Relaxed point defects in Cu2GaAlS4 (I-4)

Each is one defect in a periodic cell, named by the atoms that it adds and removes. Nearby atoms may have rearranged, and its site needn't be the most stable one. Unless it was free, the lattice is the bulk crystal's, which may come from another functional.

One interstitial H atom (Al16Cu32Ga16HS64, atomic moments summing to 0.8 μB), loosely relaxed in r2SCAN:
129
Lattice="0 -10.6154 -10.4902 -10.6154 0 -10.4902 10.6154 0 -10.4902" pbc="T T T"
S -1.336 -9.297 -27.541
Ga -5.305 -10.604 -26.208
Cu -2.647 -7.953 -26.219
S -3.995 -9.264 -24.892
S 1.307 -9.263 -24.904
S -1.293 -6.645 -24.895
Cu -7.955 -10.61 -23.594
Cu -2.656 -10.604 -23.599
Cu 2.654 -10.603 -23.611
Al -5.301 -7.956 -23.588
Al 0.019 -7.941 -23.576
Cu -2.654 -5.326 -23.617
Cu 2.626 -5.328 -23.575
S -6.622 -9.258 -22.291
S -1.307 -9.275 -22.301
S 3.971 -9.238 -22.305
S -3.985 -6.651 -22.287
S -1.359 -3.918 -22.344
S 1.246 -6.597 -22.231
Cu -5.294 -10.599 -20.989
Cu 0.01 -10.613 -20.975
Cu 5.288 -10.584 -20.987
Ga -2.663 -7.996 -20.983
Ga -7.952 -7.946 -20.964
Ga 2.629 -7.922 -20.988
Cu -0.266 -5.023 -20.659
S -9.262 -9.29 -19.651
S 1.363 -9.3 -19.654
S 6.65 -9.287 -19.656
S -3.983 -3.963 -19.665
S -1.376 -1.254 -19.692
S -3.965 -9.306 -19.642
S -1.358 -6.727 -19.604
S -6.648 -6.607 -19.646
S 3.988 -6.642 -19.649
S 1.525 -3.983 -19.646
H -1.105 -4.047 -19.547
Cu -0.22 -2.907 -18.567
Al -2.57 -5.221 -18.408
Al -2.648 -10.612 -18.345
Al 2.662 -10.609 -18.348
Al 7.952 -10.588 -18.346
Cu 0.039 -8.001 -18.319
Cu 5.321 -7.966 -18.339
Cu -5.297 -7.944 -18.346
Al -7.953 -5.294 -18.344
Al 2.729 -5.333 -18.314
Al 2.639 -0.011 -18.349
S -6.659 -9.303 -17.061
S -9.276 -6.605 -17.053
S -3.94 -6.567 -17.093
S 1.266 -1.348 -17.135
S -1.338 -9.306 -17.035
S 3.972 -9.302 -17.041
S 1.347 -6.601 -17.044
S 6.652 -6.607 -17.042
S -6.64 -3.987 -17.044
S 3.997 -3.989 -17.029
S -3.966 -1.294 -17.044
S -1.372 -3.999 -16.907
Cu -2.662 -7.928 -15.752
Ga -5.284 -5.311 -15.75
Cu 2.62 -2.619 -15.784
Ga 0.018 -0.005 -15.752
Ga -5.315 -10.596 -15.739
Ga 0.008 -10.607 -15.723
Cu 2.663 -7.952 -15.725
Cu -7.956 -7.949 -15.735
Ga -10.608 -5.298 -15.727
Ga 0.026 -5.314 -15.68
Ga 5.326 -5.296 -15.711
Cu -7.955 -2.646 -15.726
Cu -2.679 -2.6 -15.667
S 1.318 -9.27 -14.401
S -4.008 -9.25 -14.423
S -1.299 -6.656 -14.391
S -6.616 -6.625 -14.411
S 4.014 -6.639 -14.397
S -9.302 -3.961 -14.402
S -4.001 -3.967 -14.398
S 1.331 -3.95 -14.394
S 6.622 -3.954 -14.396
S -6.606 -1.334 -14.399
S -1.286 -1.311 -14.39
S 3.983 -1.327 -14.434
Cu -2.659 -10.592 -13.131
Al 0.011 -7.961 -13.096
Al -5.318 -7.947 -13.117
Cu -2.645 -5.304 -13.108
Cu 2.667 -5.3 -13.105
Al -5.294 -2.651 -13.108
Al 0.012 -2.642 -13.099
Al 5.291 -2.633 -13.126
S -1.319 -9.261 -11.81
S -3.992 -6.649 -11.812
S 1.324 -6.645 -11.802
S -6.605 -3.968 -11.825
S -1.311 -3.952 -11.807
S 4.001 -3.948 -11.809
S -9.288 -1.343 -11.795
S -3.985 -1.339 -11.806
S 1.329 -1.336 -11.803
S 6.591 -1.305 -11.837
Cu 0.013 -10.58 -10.503
Ga -2.653 -7.946 -10.486
Cu -5.299 -5.306 -10.486
Cu 0.009 -5.295 -10.488
Cu 5.31 -5.298 -10.493
Ga -7.883 -2.616 -10.516
Ga -2.647 -2.645 -10.481
Ga 2.665 -2.644 -10.482
Ga 7.918 -2.614 -10.509
S -1.345 -6.609 -9.163
S -3.954 -3.987 -9.159
S 1.359 -3.984 -9.159
S -6.627 -1.285 -9.16
S -1.341 -1.306 -9.158
S 3.968 -1.3 -9.161
Cu 0.002 -7.95 -7.869
Al -2.649 -5.3 -7.856
Cu -5.297 -2.644 -7.865
Cu 0.009 -2.646 -7.865
Cu 5.304 -2.635 -7.859
S -1.333 -3.991 -6.56
S -3.966 -1.299 -6.553
S 1.344 -1.299 -6.557
Cu -2.645 -2.645 -5.239
S -1.298 -1.326 -3.913
Al 0.015 -2.636 -2.622

One interstitial Na atom (Al6Cu12Ga6NaS24, charge +1), relaxed in r2SCAN:
49
Lattice="2.6538 -7.9615 -5.2451 2.6538 7.9615 -5.2451 7.9615 -2.6538 5.2451" pbc="T T T"
Cu 5.345 -2.601 -7.866
Al 7.91 0.016 -7.856
Cu 5.266 2.638 -7.886
S 6.653 -1.292 -6.53
S 3.961 1.32 -6.546
S 4.088 -3.888 -6.438
Ga 10.593 0 -5.254
Cu 7.938 2.651 -5.257
Ga 5.19 5.202 -5.305
Ga 5.342 -5.287 -5.152
Cu 2.647 -2.642 -5.178
Cu 7.945 -2.621 -5.188
Ga 5.3 0.015 -5.235
S 3.983 -6.639 -3.933
S 6.656 -3.972 -3.87
S 11.987 -3.922 -3.932
S 3.993 -1.321 -3.902
S 9.316 -1.33 -3.906
S 6.616 1.347 -3.914
S 3.942 3.935 -3.909
Cu 7.956 -5.313 -2.57
Al 5.27 -2.696 -2.647
Al 10.661 -2.633 -2.642
Cu 2.643 -0.03 -2.579
Cu 7.966 0.025 -2.628
Al 10.572 2.637 -2.646
Al 5.32 2.671 -2.636
Cu 7.82 5.118 -2.573
S 6.624 -1.387 -1.391
S 3.915 1.442 -1.371
S 9.32 -9.216 -1.349
S 6.605 -6.659 -1.333
S 3.958 -3.997 -1.346
S 9.371 -3.985 -1.346
S 1.27 -1.371 -1.346
S 9.29 1.343 -1.314
S 6.566 3.918 -1.223
Cu 4.617 -0.487 -0.646
Ga 8.058 -2.741 -0.065
Cu 10.566 -0.039 0.025
Ga 8.021 2.667 0.04
Na 6.342 -1.06 1.198
S 9.242 -6.625 1.312
S 6.633 -3.981 1.288
S 3.803 -1.411 1.316
S 9.228 -1.315 1.362
S 6.801 1.428 1.475
Al 8.129 0.148 2.787
Cu 7.967 -2.618 5.199

One interstitial Na atom (Al6Cu12Ga6NaS24, charge -1), relaxed in r2SCAN:
49
Lattice="2.6538 -7.9615 -5.2451 2.6538 7.9615 -5.2451 7.9615 -2.6538 5.2451" pbc="T T T"
Cu 5.313 -2.576 -7.86
Cu 5.287 2.678 -7.857
S 3.964 1.347 -6.553
S 6.641 -1.239 -6.541
S 4.022 -3.836 -6.448
Cu 2.681 -7.887 -5.264
Cu 7.902 2.669 -5.264
Ga 5.326 -5.225 -5.221
Cu 7.925 -2.569 -5.195
Ga 5.251 0.03 -5.211
Ga 5.296 5.345 -5.215
Cu 2.615 -2.627 -5.129
Cu 2.692 2.652 -5.128
S 11.969 -3.911 -3.963
S 4.012 -6.588 -3.912
S 6.619 -3.912 -3.907
S 3.96 -1.306 -3.9
S 9.323 -1.298 -3.905
S 6.569 1.391 -3.942
S 4.022 4.03 -3.866
Cu 8.039 -5.357 -2.69
Cu 8.014 0.115 -2.655
Al 5.292 -7.924 -2.616
Al 10.646 -2.639 -2.626
Al 5.311 -2.549 -2.572
Cu 2.653 0.009 -2.579
Al 5.304 2.68 -2.594
Al 10.58 2.647 -2.522
Cu 7.829 5.304 -2.378
S 6.495 -1.048 -1.467
S 9.482 -4.034 -1.401
S 9.348 -9.17 -1.32
S 6.63 -6.656 -1.324
S 3.922 -3.895 -1.33
S 1.324 -1.324 -1.289
S 3.936 1.43 -1.311
S 9.342 1.295 -1.225
S 6.544 3.934 -1.178
Ga 7.153 -3.691 -0.915
Ga 7.974 -7.934 0.022
Cu 5.198 0.18 -0.004
Ga 8.006 2.642 0.03
Na 6.865 -1.657 1.007
S 6.742 1.269 1.35
S 9.235 -6.588 1.364
S 3.975 -1.282 1.366
S 9.346 -1.241 1.454
S 6.464 -4.13 1.61
Al 8.19 0.11 2.721

One interstitial Na atom (Al6Cu12Ga6NaS24, atomic moments summing to 0.8 μB), loosely relaxed in r2SCAN:
49
Lattice="2.6538 -7.9615 -5.2451 2.6538 7.9615 -5.2451 7.9615 -2.6538 5.2451" pbc="T T T"
Cu 5.425 -2.393 -7.703
S 3.984 -4.022 -6.587
S 4.068 1.319 -6.547
S 6.827 -1.268 -6.434
Cu 2.702 -2.646 -5.272
Cu 2.736 -7.946 -5.192
Ga 5.324 -5.292 -5.235
Cu 8.069 -2.737 -5.167
Ga 5.357 -0.01 -5.246
Ga 10.608 -0.008 -5.184
Cu 2.798 2.532 -5.222
S 4.058 -6.621 -3.896
S 6.636 -3.976 -3.906
S 4.026 -1.332 -3.93
S 9.312 -1.34 -3.866
S 6.587 1.407 -3.943
S 3.947 4.075 -3.931
S 12.023 -3.813 -3.818
Cu 2.663 0.017 -2.661
Al 5.233 2.746 -2.678
Al 5.365 -7.928 -2.6
Cu 2.69 -5.282 -2.631
Al 5.3 -2.676 -2.636
Al 10.696 -2.624 -2.598
Cu 7.905 0.012 -2.632
Cu 7.941 5.285 -2.632
Cu 7.966 -5.249 -2.543
S 9.475 1.225 -1.432
S 3.963 1.378 -1.359
S 6.598 3.947 -1.364
S 6.657 -6.633 -1.273
S 3.993 -3.944 -1.306
S 9.346 -3.918 -1.302
S 6.613 -1.403 -1.317
S 1.33 -1.31 -1.344
S 9.242 -9.374 -1.216
Ga 7.137 1.705 -0.863
Cu 5.324 -5.283 0.011
Ga 7.984 -2.67 0.01
Ga 2.657 -2.601 -0.025
Cu 5.315 0.049 -0.014
Na 9.173 1.708 1.091
S 9.332 -6.614 1.29
S 6.675 -3.988 1.335
S 3.977 -1.301 1.317
S 9.234 -1.278 1.345
S 6.6 1.258 1.503
Al 8.017 -5.308 2.591
Al 7.854 -0.122 2.771

One interstitial Fe atom (Al6Cu12FeGa6S24, charge +2, atomic moments summing to 3.8 μB), loosely relaxed in r2SCAN:
49
Lattice="2.6538 -7.9615 -5.2451 2.6538 7.9615 -5.2451 7.9615 -2.6538 5.2451" pbc="T T T"
Cu 5.304 -2.655 -7.876
Al 7.957 -0.011 -7.865
Cu 5.295 2.664 -7.852
S 3.942 -3.965 -6.574
S 6.628 -1.319 -6.586
S 3.96 1.313 -6.574
Cu 7.95 -2.652 -5.28
Ga 5.297 0.003 -5.275
Ga 5.148 -5.309 -5.228
Ga 10.606 0.007 -5.218
Cu 2.661 7.929 -5.221
Fe 8.146 -5.277 -5.127
S 6.621 1.323 -3.958
S 3.95 3.999 -3.989
S 3.957 -6.668 -3.894
S 6.579 -3.983 -3.916
S 11.917 -3.959 -3.898
S 9.283 -1.353 -3.932
S 4.02 -1.347 -3.933
Al 5.289 2.683 -2.795
Al 10.595 -2.637 -2.611
Cu 2.664 -0.042 -2.649
Cu 7.956 0.004 -2.645
Cu 7.948 -5.324 -2.546
Al 5.282 -2.587 -2.546
S 9.297 1.334 -1.359
S 6.624 3.993 -1.444
S 9.293 -9.293 -1.269
S 6.603 -6.675 -1.305
S 4.001 -3.968 -1.329
S 9.298 -3.96 -1.311
S 1.318 -1.329 -1.328
S 6.655 -1.323 -1.301
S 4.014 1.419 -1.317
Cu 5.309 -5.302 -0.001
Cu 10.594 -5.3 0.032
Ga 7.964 -2.667 0.025
Ga 2.653 -2.648 -0.036
Cu 5.304 -0.003 0.008
Cu 10.591 -0.009 -0.028
Ga 8.08 2.67 -0.018
S 9.266 -6.628 1.333
S 6.644 -3.998 1.319
S 3.948 -1.313 1.309
S 9.297 -1.322 1.329
S 6.686 1.237 1.401
Al 7.972 -5.297 2.612
Cu 5.379 -2.572 2.56
Al 8.017 -0.103 2.713

One interstitial Fe atom (Al6Cu12FeGa6S24, charge +4, atomic moments summing to 2 μB), loosely relaxed in r2SCAN:
49
Lattice="2.6538 -7.9615 -5.2451 2.6538 7.9615 -5.2451 7.9615 -2.6538 5.2451" pbc="T T T"
Cu 5.303 -0.013 -10.47
Cu 5.285 -2.651 -7.869
Al 7.952 -0.002 -7.832
Cu 5.272 2.672 -7.842
S 3.929 -3.95 -6.565
S 6.617 -1.321 -6.568
S 3.957 1.324 -6.554
Cu 7.937 -2.641 -5.265
Ga 5.141 -5.291 -5.208
Ga 5.301 0 -5.246
Ga 10.596 0.009 -5.202
Fe 8.073 -5.264 -5.123
S 3.94 4.007 -3.959
S 3.941 -6.657 -3.871
S 6.562 -3.964 -3.892
S 11.927 -3.947 -3.894
S 3.992 -1.336 -3.916
S 9.269 -1.34 -3.918
S 6.618 1.343 -3.94
Cu 2.609 -0.049 -2.672
Al 5.28 2.688 -2.742
Al 10.582 -2.632 -2.6
Cu 7.942 0.023 -2.642
Cu 7.942 -5.308 -2.538
Al 5.275 -2.57 -2.528
S 9.304 1.339 -1.354
S 6.629 3.997 -1.392
S 9.28 -9.287 -1.273
S 6.609 -6.652 -1.291
S 3.977 -3.957 -1.308
S 9.284 -3.949 -1.294
S 1.311 -1.305 -1.311
S 6.643 -1.292 -1.294
S 3.977 1.411 -1.302
Cu 5.29 -5.298 -0.01
Cu 10.586 -5.291 0.024
Ga 2.643 -2.621 0.009
Ga 7.946 -2.644 0.032
Cu 5.286 0.004 0.007
Cu 10.597 -0.002 -0.021
Ga 8.081 2.668 -0.002
S 9.277 -6.614 1.338
S 6.62 -3.981 1.319
S 3.951 -1.291 1.33
S 9.291 -1.3 1.327
S 6.68 1.278 1.383
Al 7.964 -5.273 2.619
Cu 5.352 -2.572 2.568
Al 7.994 -0.076 2.712

One interstitial Fe atom (Al6Cu12FeGa6S24, atomic moments summing to 2 μB), relaxed in r2SCAN:
49
Lattice="2.6538 -7.9615 -5.2451 2.6538 7.9615 -5.2451 7.9615 -2.6538 5.2451" pbc="T T T"
Al 7.981 -0.028 -7.851
Cu 5.323 -2.671 -7.812
S 3.991 -4.064 -6.573
S 6.689 -1.324 -6.526
S 3.988 1.348 -6.534
Ga 5.321 0.001 -5.258
Ga 5.309 5.279 -5.255
Ga 5.363 -5.329 -5.208
Cu 8.007 -2.692 -5.239
Cu 7.961 2.65 -5.235
S 4.012 -1.358 -3.956
S 4.044 -6.648 -3.895
S 6.656 -3.976 -3.9
S 9.341 -1.353 -3.936
S 6.62 1.327 -3.926
S 3.996 3.969 -3.924
S 12.122 -3.835 -3.84
Fe 10.62 -5.362 -3.052
Cu 2.67 -0.012 -2.661
Cu 7.981 -0.02 -2.659
Cu 2.668 -5.308 -2.624
Cu 7.976 -5.329 -2.565
Al 5.316 -2.663 -2.642
Al 10.683 -2.609 -2.638
Al 5.311 2.647 -2.648
S 9.317 -3.92 -1.354
S 1.355 -1.377 -1.365
S 6.638 -1.355 -1.357
S 3.985 1.343 -1.361
S 9.328 1.333 -1.39
S 6.631 3.947 -1.364
S 9.321 -9.321 -1.304
S 6.615 -6.681 -1.284
S 4.013 -3.967 -1.33
Cu 10.632 -5.311 -0.092
Cu 5.216 -0.098 -0.112
Cu 0.14 0.039 -0.075
Ga 7.981 2.63 -0.076
Ga 7.993 -7.986 -0.009
Ga 7.955 -2.641 0.01
Cu 10.604 0.028 -0.001
S 9.31 -6.63 1.283
S 6.662 -4 1.311
S 3.95 -1.352 1.322
S 9.28 -1.315 1.305
S 6.458 1.131 1.392
Al 7.991 -5.322 2.575
Cu 5.322 -2.658 2.612
Al 7.945 -0.049 2.601

One interstitial Fe atom (Al6Cu12FeGa6S24, charge -2, atomic moments summing to 2 μB), relaxed in r2SCAN:
49
Lattice="2.6538 -7.9615 -5.2451 2.6538 7.9615 -5.2451 7.9615 -2.6538 5.2451" pbc="T T T"
Cu 5.33 -0.173 -10.305
Al 7.966 -0.02 -7.857
Cu 5.268 -2.712 -7.85
Cu 5.289 2.665 -7.828
S 6.573 -1.264 -6.589
S 3.909 1.339 -6.551
S 4.012 -4.092 -6.48
Fe 7.645 -5.147 -5.43
Cu 7.989 -2.53 -5.321
Ga 5.371 -5.404 -5.171
Cu 2.686 -2.698 -5.222
Ga 5.298 0.065 -5.248
Ga 5.295 5.296 -5.221
S 6.644 1.383 -3.968
S 3.904 3.962 -4.017
S 3.968 -6.673 -3.858
S 11.833 -4.083 -3.89
S 4.071 -1.386 -3.94
S 9.336 -1.313 -3.901
S 6.857 -3.787 -3.757
Cu 8.056 -5.395 -2.688
Cu 2.625 -0.153 -2.665
Al 5.326 2.772 -2.696
Al 10.652 -2.687 -2.646
Al 5.392 -2.621 -2.585
Cu 7.966 0.034 -2.628
Al 10.542 2.618 -2.573
S 6.473 4.415 -1.771
S 4.135 1.217 -1.553
S 6.648 -6.69 -1.311
S 9.367 -3.985 -1.299
S 4.022 -3.932 -1.335
S 1.291 -1.381 -1.308
S 6.687 -1.321 -1.27
S 9.16 1.451 -1.302
S 9.357 -9.432 -1.14
Cu 10.476 0.067 -0.071
Ga 8.007 -7.99 0.013
Cu 5.35 -5.303 -0.029
Ga 8.029 -2.673 -0.008
Cu 5.408 0.151 -0.013
Ga 7.41 2.71 0.046
S 3.94 -1.194 1.195
S 6.687 -3.979 1.295
S 9.344 -1.378 1.339
S 9.257 -6.606 1.352
S 6.704 0.951 1.655
Cu 5.485 -2.424 2.442
Al 8.067 -0.231 2.828

One interstitial Fe atom (Al6Cu12FeGa6S24, charge -1, atomic moments summing to 1.2 μB), loosely relaxed in r2SCAN:
49
Lattice="2.6538 -7.9615 -5.2451 2.6538 7.9615 -5.2451 7.9615 -2.6538 5.2451" pbc="T T T"
Cu 5.326 -2.695 -7.845
Al 7.982 -0.024 -7.849
Cu 5.308 2.621 -7.849
S 3.963 1.274 -6.562
S 4.013 -4.023 -6.539
S 6.695 -1.339 -6.536
Ga 5.314 -0.022 -5.271
Ga 5.304 5.281 -5.257
Ga 5.383 -5.276 -5.196
Cu 8.014 -2.698 -5.241
Ga 10.647 -0.053 -5.223
Cu 7.96 2.643 -5.226
S 3.993 3.941 -3.958
S 4.064 -6.633 -3.896
S 6.688 -3.964 -3.851
S 12.183 -3.879 -3.924
S 4.008 -1.355 -3.936
S 9.377 -1.419 -3.916
S 6.617 1.298 -3.932
Fe 10.641 -5.339 -3.108
Cu 7.991 -0.07 -2.685
Cu 2.648 0.02 -2.681
Al 5.31 2.639 -2.666
Al 10.695 -2.792 -2.648
Al 5.32 -2.656 -2.628
Cu 8.022 -5.31 -2.504
S 1.362 -1.377 -1.382
S 9.331 1.299 -1.431
S 3.968 1.364 -1.372
S 6.614 3.948 -1.4
S 9.341 -9.269 -1.319
S 6.619 -6.698 -1.261
S 4.01 -3.974 -1.329
S 9.282 -3.898 -1.256
S 6.621 -1.341 -1.34
Cu 10.625 -5.309 -0.085
Cu 5.212 -0.056 -0.119
Cu 0.164 0.082 -0.108
Ga 7.996 2.626 -0.1
Cu 10.596 -0.015 -0.033
Ga 7.924 -2.626 0.058
S 9.313 -6.64 1.298
S 3.945 -1.339 1.308
S 9.234 -1.261 1.336
S 6.629 -4.001 1.355
S 6.424 1.197 1.371
Al 7.984 -5.333 2.577
Cu 5.31 -2.615 2.638
Al 7.928 0.096 2.611

One interstitial Fe atom (Al6Cu12FeGa6S24, charge +1, atomic moments summing to 2.9 μB), relaxed in r2SCAN:
49
Lattice="2.6538 -7.9615 -5.2451 2.6538 7.9615 -5.2451 7.9615 -2.6538 5.2451" pbc="T T T"
Cu 5.322 -2.66 -7.861
Al 7.946 -0.008 -7.851
Cu 5.295 2.667 -7.854
S 3.957 -3.973 -6.558
S 6.62 -1.308 -6.563
S 3.956 1.295 -6.592
Ga 5.289 0.01 -5.26
Ga 5.279 5.301 -5.259
Ga 5.203 -5.302 -5.215
Cu 7.92 -2.69 -5.248
Ga 10.604 -0.005 -5.23
Cu 7.94 2.667 -5.223
Cu 2.672 7.934 -5.215
S 3.926 3.974 -3.987
S 3.969 -6.659 -3.893
S 6.566 -3.971 -3.893
S 11.942 -3.981 -3.908
S 9.286 -1.362 -3.934
S 3.995 -1.325 -3.923
S 6.603 1.333 -3.931
Al 5.285 2.7 -2.744
Cu 7.908 -5.317 -2.579
Al 10.6 -2.666 -2.638
Al 5.271 -2.608 -2.577
Cu 2.662 -0.006 -2.625
Cu 7.954 -0.008 -2.644
S 6.565 4.104 -1.495
S 9.326 1.333 -1.385
S 9.315 -9.291 -1.267
S 6.58 -6.671 -1.28
S 3.983 -3.959 -1.316
S 9.285 -3.96 -1.33
S 1.318 -1.331 -1.33
S 6.626 -1.322 -1.313
S 4.016 1.423 -1.29
Ga 8.096 2.659 -0.054
Cu 10.598 -5.284 0.012
Ga 7.966 -2.645 -0.004
Cu 5.269 -0.022 0.018
Cu 10.599 -0.028 -0.043
Fe 5.762 2.639 0.049
S 9.278 -6.628 1.311
S 6.663 -3.988 1.304
S 3.917 -1.325 1.322
S 9.288 -1.315 1.323
S 6.574 1.165 1.496
Cu 5.412 -2.556 2.549
Al 7.991 -5.292 2.59
Al 8.016 -0.072 2.699

One interstitial Fe atom (Al6Cu12FeGa6S24, charge +3, atomic moments summing to 4.7 μB), relaxed in r2SCAN:
49
Lattice="2.6538 -7.9615 -5.2451 2.6538 7.9615 -5.2451 7.9615 -2.6538 5.2451" pbc="T T T"
Cu 5.315 -2.659 -7.864
Al 7.964 -0.006 -7.855
Cu 5.29 2.661 -7.847
S 3.928 -3.956 -6.591
S 6.647 -1.327 -6.575
S 3.971 1.312 -6.566
Cu 7.955 -2.653 -5.252
Ga 5.311 0.002 -5.278
Ga 5.092 -5.303 -5.226
Fe 7.976 -5.3 -5.181
Ga 10.606 0.015 -5.212
Cu 2.657 7.954 -5.243
S 6.653 1.308 -3.962
S 3.97 4 -3.966
S 3.948 -6.671 -3.886
S 6.57 -3.974 -3.914
S 11.959 -3.942 -3.887
S 9.295 -1.353 -3.925
S 4.013 -1.335 -3.937
Al 5.312 2.653 -2.821
Cu 2.645 -0.041 -2.66
Cu 7.956 -5.305 -2.58
Al 10.604 -2.636 -2.602
Cu 7.97 -0.005 -2.635
Al 5.257 -2.573 -2.529
S 9.341 1.312 -1.371
S 9.267 -9.293 -1.289
S 6.624 -6.66 -1.318
S 3.996 -3.971 -1.323
S 9.285 -3.947 -1.308
S 1.318 -1.328 -1.325
S 6.651 -1.315 -1.301
S 3.983 1.395 -1.336
S 6.629 3.924 -1.348
Cu 5.32 -5.303 -0.013
Cu 10.595 -5.282 0.016
Ga 7.945 -2.665 0.035
Ga 2.658 -2.645 -0.03
Cu 5.306 0.002 0.011
Cu 10.618 -0.014 -0.011
Ga 8.19 2.649 -0.008
S 9.291 -6.629 1.318
S 6.634 -4.006 1.336
S 3.959 -1.315 1.323
S 9.282 -1.302 1.324
S 6.704 1.329 1.326
Al 7.997 -5.303 2.596
Cu 5.32 -2.626 2.598
Al 7.984 -0.094 2.699

One interstitial Co atom (Al6CoCu12Ga6S24, charge +3, atomic moments summing to 1.9 μB), loosely relaxed in r2SCAN:
49
Lattice="2.6538 -7.9615 -5.2451 2.6538 7.9615 -5.2451 7.9615 -2.6538 5.2451" pbc="T T T"
Cu 5.31 -2.66 -7.874
Al 7.975 -0.013 -7.857
Cu 5.296 2.661 -7.855
S 3.927 -3.965 -6.595
S 6.645 -1.324 -6.583
S 3.973 1.312 -6.569
Cu 7.958 -2.652 -5.269
Ga 5.322 -0.006 -5.269
Cu 2.66 2.634 -5.253
Ga 5.147 -5.297 -5.234
Co 7.971 -5.298 -5.158
Ga 10.604 0 -5.218
Cu 2.661 7.95 -5.235
S 3.982 3.993 -3.954
S 3.968 -6.667 -3.888
S 6.569 -3.972 -3.917
S 11.951 -3.949 -3.895
S 9.29 -1.35 -3.924
S 4.008 -1.337 -3.933
S 6.635 1.321 -3.949
Cu 2.609 -0.059 -2.679
Al 5.305 2.654 -2.736
Cu 7.955 -5.3 -2.56
Al 10.602 -2.643 -2.611
Cu 7.963 0.003 -2.645
Al 5.284 -2.582 -2.548
S 9.342 1.312 -1.359
S 9.282 -9.296 -1.282
S 6.625 -6.661 -1.311
S 4.001 -3.966 -1.323
S 9.298 -3.953 -1.299
S 1.315 -1.329 -1.318
S 6.647 -1.308 -1.31
S 3.965 1.385 -1.343
S 6.643 3.93 -1.348
Cu 5.31 -5.311 -0.011
Cu 10.605 -5.303 0.013
Ga 7.945 -2.659 0.018
Ga 2.661 -2.641 -0.015
Cu 5.302 0.007 -0.008
Ga 8.132 2.649 -0.011
S 9.283 -6.627 1.325
S 6.634 -3.993 1.322
S 3.97 -1.311 1.312
S 9.276 -1.31 1.315
S 6.703 1.335 1.332
Al 7.981 -5.291 2.607
Cu 5.34 -2.599 2.577
Al 7.968 -0.078 2.684

One interstitial Co atom (Al6CoCu12Ga6S24, charge +1, atomic moments summing to 2 μB), loosely relaxed in r2SCAN:
49
Lattice="2.6538 -7.9615 -5.2451 2.6538 7.9615 -5.2451 7.9615 -2.6538 5.2451" pbc="T T T"
Al 7.98 -0.022 -7.864
Cu 5.274 -2.637 -7.848
S 3.985 -4.083 -6.586
S 6.665 -1.314 -6.556
S 4.003 1.354 -6.536
Ga 5.323 5.281 -5.254
Ga 5.372 -5.36 -5.204
Cu 7.977 -2.661 -5.238
Ga 5.327 0.001 -5.245
Cu 2.669 2.672 -5.217
S 4.018 -1.369 -3.96
S 4.021 -6.651 -3.903
S 6.652 -3.986 -3.919
S 12.011 -3.85 -3.913
S 9.309 -1.312 -3.943
S 6.63 1.335 -3.925
S 4.006 3.982 -3.907
Co 10.626 -5.348 -2.915
Cu 8.03 -5.355 -2.63
Cu 2.667 -5.293 -2.631
Al 5.314 -2.676 -2.64
Al 10.653 -2.532 -2.628
Cu 2.686 -0.037 -2.649
Cu 7.975 0.01 -2.628
Al 5.318 2.644 -2.64
Cu 7.966 5.279 -2.63
S 9.32 -3.91 -1.367
S 1.353 -1.378 -1.35
S 6.644 -1.365 -1.359
S 3.996 1.331 -1.356
S 9.291 -9.322 -1.304
S 6.636 -6.662 -1.329
S 4.013 -3.973 -1.328
S 9.334 1.333 -1.336
S 6.623 3.955 -1.323
Cu 10.633 -5.313 -0.089
Cu 5.218 -0.11 -0.106
Cu 0.133 0.043 -0.083
Ga 7.985 2.646 -0.083
Ga 7.977 -7.956 -0.013
Cu 5.318 -5.325 -0.008
Ga 7.925 -2.652 0.024
S 9.302 -6.623 1.287
S 6.653 -4.019 1.319
S 9.302 -1.357 1.296
S 3.966 -1.349 1.33
S 6.593 1.153 1.308
Al 7.991 -5.322 2.595
Al 7.966 -0.133 2.615

One interstitial Co atom (Al6CoCu12Ga6S24, charge -1), loosely relaxed in r2SCAN:
49
Lattice="2.6538 -7.9615 -5.2451 2.6538 7.9615 -5.2451 7.9615 -2.6538 5.2451" pbc="T T T"
Cu 5.294 -2.709 -7.865
Al 7.984 -0.025 -7.842
Cu 5.31 2.618 -7.847
S 6.671 -1.341 -6.558
S 3.955 1.262 -6.579
S 4.018 -4.02 -6.506
Cu 7.998 -2.688 -5.254
Ga 5.31 -0.019 -5.273
Ga 5.305 5.276 -5.25
Ga 5.374 -5.291 -5.193
Ga 10.65 -0.046 -5.238
Cu 7.977 2.64 -5.239
S 3.992 3.939 -3.951
S 4.057 -6.647 -3.891
S 6.683 -3.966 -3.864
S 12.117 -3.892 -3.94
S 9.353 -1.393 -3.929
S 4.015 -1.35 -3.925
S 6.619 1.309 -3.941
Co 10.636 -5.355 -3.111
Al 10.653 -2.787 -2.668
Cu 2.655 0.011 -2.665
Cu 7.981 -0.048 -2.676
Al 5.316 2.642 -2.658
Al 5.327 -2.659 -2.626
Cu 8.054 -5.284 -2.543
S 1.357 -1.379 -1.369
S 9.319 1.312 -1.401
S 3.977 1.362 -1.363
S 6.629 3.946 -1.379
S 9.359 -9.247 -1.336
S 6.64 -6.682 -1.288
S 4.011 -3.974 -1.328
S 6.627 -1.342 -1.334
S 9.297 -3.911 -1.243
Cu 5.197 -0.075 -0.107
Cu 0.142 0.072 -0.095
Ga 7.979 2.618 -0.07
Cu 10.626 -5.32 -0.044
Cu 10.609 -0.024 -0.035
Ga 7.943 -2.624 0.052
S 9.301 -6.646 1.314
S 6.641 -3.998 1.345
S 3.948 -1.35 1.322
S 9.254 -1.272 1.339
S 6.467 1.213 1.323
Al 7.977 -5.331 2.588
Cu 5.33 -2.621 2.646
Al 7.962 0.129 2.587
